Relaxed structures from a DFT study of HCHO adsorbed on Si-terminated HfSi(210) (axes b < c < a)

They can include metastable forms and reference structures, such as a clean host or a free molecule. Learned potentials proposed many of the starting structures, and made any amorphous part.

A slab (CH2Hf24OSi24), relaxed in rev-vdW-DF2 with the first 20 atoms held:
52
Lattice="11.48 0 0 -4.7718 9.3161 0 0 0 22.5" pbc="T T F"
Si 0.788 1.233 6
Si 4.815 4.577 6
Si -1.598 5.891 6
Si 2.429 9.235 6
Hf 9.566 1.217 6.156
Hf 3.223 2.393 6.156
Hf 7.18 5.875 6.156
Hf 0.837 7.051 6.156
Hf 6.514 2.595 6.669
Hf 0.172 3.771 6.669
Hf 4.129 7.253 6.669
Hf -2.214 8.428 6.669
Si 4.923 0.411 6.825
Si 8.95 3.754 6.825
Si 2.537 5.069 6.825
Si 6.564 8.412 6.825
Si 2.329 3.303 8.543
Si 7.395 4.618 8.543
Si -0.057 7.961 8.543
Si 5.009 9.276 8.543
Hf 4.684 4.615 8.743
Hf 2.305 9.296 8.742
Hf 0.726 1.111 8.766
Hf -1.649 5.774 8.764
Hf 4.03 1.339 9.242
Hf 1.642 5.983 9.23
Hf 6.792 7.141 9.24
Hf 9.157 2.477 9.321
Si 4.067 7.185 9.327
Si -2.317 8.428 9.348
Si 6.445 2.541 9.38
Si 0.067 3.752 9.355
Hf 2.26 3.34 11.18
Hf 7.335 4.605 11.178
Si 2.513 7.885 11.163
Hf -0.155 8.015 11.174
Si -0.148 2.114 11.331
Si -2.546 6.785 11.341
Hf 4.917 9.177 11.258
Si 4.965 3.325 11.369
Hf 1.589 0.125 11.625
Hf -0.73 4.872 11.593
Hf 4.365 5.907 11.601
Hf 6.808 1.213 11.687
Si 4.009 1.195 12.068
Si 1.661 5.845 12.084
Si 6.639 7.248 12.06
Si 9.095 2.912 12.176
O 8.414 0.482 12.941
C 8.995 1.637 13.62
H 9.964 1.355 14.069
H 8.323 1.968 14.432

A slab (CH2Hf24OSi24), relaxed in rev-vdW-DF2 with the first 20 atoms held:
52
Lattice="11.48 0 0 -4.7718 9.3161 0 0 0 22.5" pbc="T T F"
Si 0.788 1.233 6
Si 4.815 4.577 6
Si -1.598 5.891 6
Si 2.429 9.235 6
Hf 9.566 1.217 6.156
Hf 3.223 2.393 6.156
Hf 7.18 5.875 6.156
Hf 0.837 7.051 6.156
Hf 6.514 2.595 6.669
Hf 0.172 3.771 6.669
Hf 4.129 7.253 6.669
Hf -2.214 8.428 6.669
Si 4.923 0.411 6.825
Si 8.95 3.754 6.825
Si 2.537 5.069 6.825
Si 6.564 8.412 6.825
Si 2.329 3.303 8.543
Si 7.395 4.618 8.543
Si -0.057 7.961 8.543
Si 5.009 9.276 8.543
Hf 2.303 9.267 8.734
Hf 0.75 1.105 8.762
Hf 4.689 4.61 8.759
Hf -1.648 5.763 8.759
Hf 9.182 2.481 9.24
Hf 1.638 5.999 9.236
Hf 4.06 1.329 9.274
Si 0.079 3.754 9.345
Hf 6.788 7.137 9.254
Si 6.468 2.524 9.395
Si 4.067 7.184 9.355
Si -2.307 8.409 9.351
Hf 2.221 3.347 11.177
Hf 7.363 4.524 11.19
Hf -0.165 7.947 11.162
Hf 4.984 9.182 11.19
Si -0.151 2.071 11.346
Si 4.927 3.346 11.274
Si 2.548 7.98 11.313
Si -2.551 6.714 11.36
Hf 1.547 0.047 11.623
Hf -0.802 4.732 11.625
Hf 4.338 5.899 11.625
Hf 6.69 1.233 11.876
Si 9.06 2.541 12.034
Si 3.889 1.189 12.12
Si 1.593 5.852 12.055
Si 6.633 7.184 12.073
O 6.378 1.252 13.83
C 4.981 1.268 13.875
H 4.608 2.197 14.342
H 4.589 0.384 14.407

A slab (CH2Hf24OSi24), relaxed in rev-vdW-DF2 with the first 20 atoms held:
52
Lattice="11.48 0 0 -4.7718 9.3161 0 0 0 22.5" pbc="T T F"
Si 0.788 1.233 6
Si 4.815 4.577 6
Si -1.598 5.891 6
Si 2.429 9.235 6
Hf 9.566 1.217 6.156
Hf 3.223 2.393 6.156
Hf 7.18 5.875 6.156
Hf 0.837 7.051 6.156
Hf 6.514 2.595 6.669
Hf 0.172 3.771 6.669
Hf 4.129 7.253 6.669
Hf -2.214 8.428 6.669
Si 4.923 0.411 6.825
Si 8.95 3.754 6.825
Si 2.537 5.069 6.825
Si 6.564 8.412 6.825
Si 2.329 3.303 8.543
Si 7.395 4.618 8.543
Si -0.057 7.961 8.543
Si 5.009 9.276 8.543
Hf 0.747 1.104 8.746
Hf 4.684 4.617 8.755
Hf -1.642 5.761 8.765
Hf 2.303 9.271 8.758
Hf 9.185 2.49 9.244
Hf 1.643 6.008 9.241
Hf 6.793 7.143 9.238
Hf 4.006 1.34 9.251
Si 0.093 3.757 9.349
Si 6.45 2.521 9.351
Si 4.065 7.185 9.354
Si -2.307 8.409 9.384
Hf 2.27 3.329 11.201
Hf 7.401 4.528 11.183
Hf -0.136 7.975 11.189
Hf 4.995 9.176 11.18
Si -0.157 2.079 11.268
Si 4.995 3.345 11.331
Si -2.519 6.733 11.375
Si 2.574 7.977 11.357
Hf 6.805 1.252 11.616
Hf -0.777 4.745 11.625
Hf 4.362 5.899 11.618
Hf 1.584 0.097 11.85
Si 4.118 1.174 12.006
Si 6.659 7.176 12.047
Si 9.076 2.549 12.065
Si 1.622 5.843 12.056
C 2.722 1.819 13.421
H 2.245 2.858 13.363
O 1.768 0.839 13.701
H 3.442 1.927 14.253

A slab (CH2Hf24OSi24), relaxed in rev-vdW-DF2 with the first 20 atoms held:
52
Lattice="11.48 0 0 -4.7718 9.3161 0 0 0 22.5" pbc="T T F"
Si 0.788 1.233 6
Si 4.815 4.577 6
Si -1.598 5.891 6
Si 2.429 9.235 6
Hf 9.566 1.217 6.156
Hf 3.223 2.393 6.156
Hf 7.18 5.875 6.156
Hf 0.837 7.051 6.156
Hf 6.514 2.595 6.669
Hf 0.172 3.771 6.669
Hf 4.129 7.253 6.669
Hf -2.214 8.428 6.669
Si 4.923 0.411 6.825
Si 8.95 3.754 6.825
Si 2.537 5.069 6.825
Si 6.564 8.412 6.825
Si 2.329 3.303 8.543
Si 7.395 4.618 8.543
Si -0.057 7.961 8.543
Si 5.009 9.276 8.543
Hf 2.306 9.292 8.746
Hf 0.734 1.114 8.766
Hf 4.692 4.609 8.761
Hf -1.65 5.78 8.757
Hf 4.032 1.339 9.235
Hf 9.175 2.484 9.248
Hf 1.64 5.988 9.209
Hf 6.791 7.141 9.247
Si 0.074 3.765 9.343
Si 4.074 7.184 9.343
Si 6.46 2.534 9.429
Si -2.317 8.422 9.35
Hf 2.26 3.339 11.176
Hf 7.359 4.58 11.182
Si 2.528 7.899 11.167
Hf -0.158 8.001 11.175
Hf 4.913 9.222 11.283
Si -0.145 2.103 11.362
Si 4.978 3.318 11.383
Si -2.541 6.76 11.364
Hf 1.599 0.108 11.626
Hf -0.769 4.796 11.606
Hf 4.367 5.894 11.617
Hf 6.854 1.151 11.902
Si 3.989 1.205 12.048
Si 9.09 2.71 11.98
Si 1.633 5.862 12.058
Si 6.638 7.234 12.06
C 8.335 0.038 13.486
O 7.25 0.831 13.825
H 3.422 8.31 13.806
H 9.308 0.44 13.851

A slab (CH2Hf24OSi24), relaxed in rev-vdW-DF2 with the first 20 atoms held:
52
Lattice="11.48 0 0 -4.7718 9.3161 0 0 0 22.5" pbc="T T F"
Si 0.788 1.233 6
Si 4.815 4.577 6
Si -1.598 5.891 6
Si 2.429 9.235 6
Hf 9.566 1.217 6.156
Hf 3.223 2.393 6.156
Hf 7.18 5.875 6.156
Hf 0.837 7.051 6.156
Hf 6.514 2.595 6.669
Hf 0.172 3.771 6.669
Hf 4.129 7.253 6.669
Hf -2.214 8.428 6.669
Si 4.923 0.411 6.825
Si 8.95 3.754 6.825
Si 2.537 5.069 6.825
Si 6.564 8.412 6.825
Si 2.329 3.303 8.543
Si 7.395 4.618 8.543
Si -0.057 7.961 8.543
Si 5.009 9.276 8.543
Hf 2.301 9.264 8.745
Hf 0.744 1.101 8.752
Hf 4.69 4.612 8.754
Hf -1.655 5.767 8.767
Hf 4.025 1.336 9.248
Hf 9.172 2.48 9.217
Hf 1.648 5.998 9.243
Si 6.448 2.509 9.339
Si 0.074 3.78 9.325
Hf 6.801 7.178 9.31
Si 4.075 7.186 9.357
Si -2.29 8.425 9.362
Si -0.164 2.183 11.173
Hf 2.259 3.35 11.172
Hf 7.418 4.435 11.173
Hf -0.134 7.992 11.192
Si 4.968 3.295 11.342
Si -2.52 6.72 11.291
Si 2.593 7.981 11.342
Hf 5.086 9.16 11.276
Hf 6.756 1.232 11.612
Hf -0.803 4.75 11.623
Hf 4.294 5.845 11.591
Hf 1.555 0.149 11.656
Si 4.005 1.174 12.069
Si 9.074 2.518 12.051
Si 1.589 5.841 12.068
Si 6.67 6.836 12.147
O 6.579 9.299 12.967
C 6.893 8.04 13.635
H -3.579 8.093 14.1
H 6.17 7.857 14.448
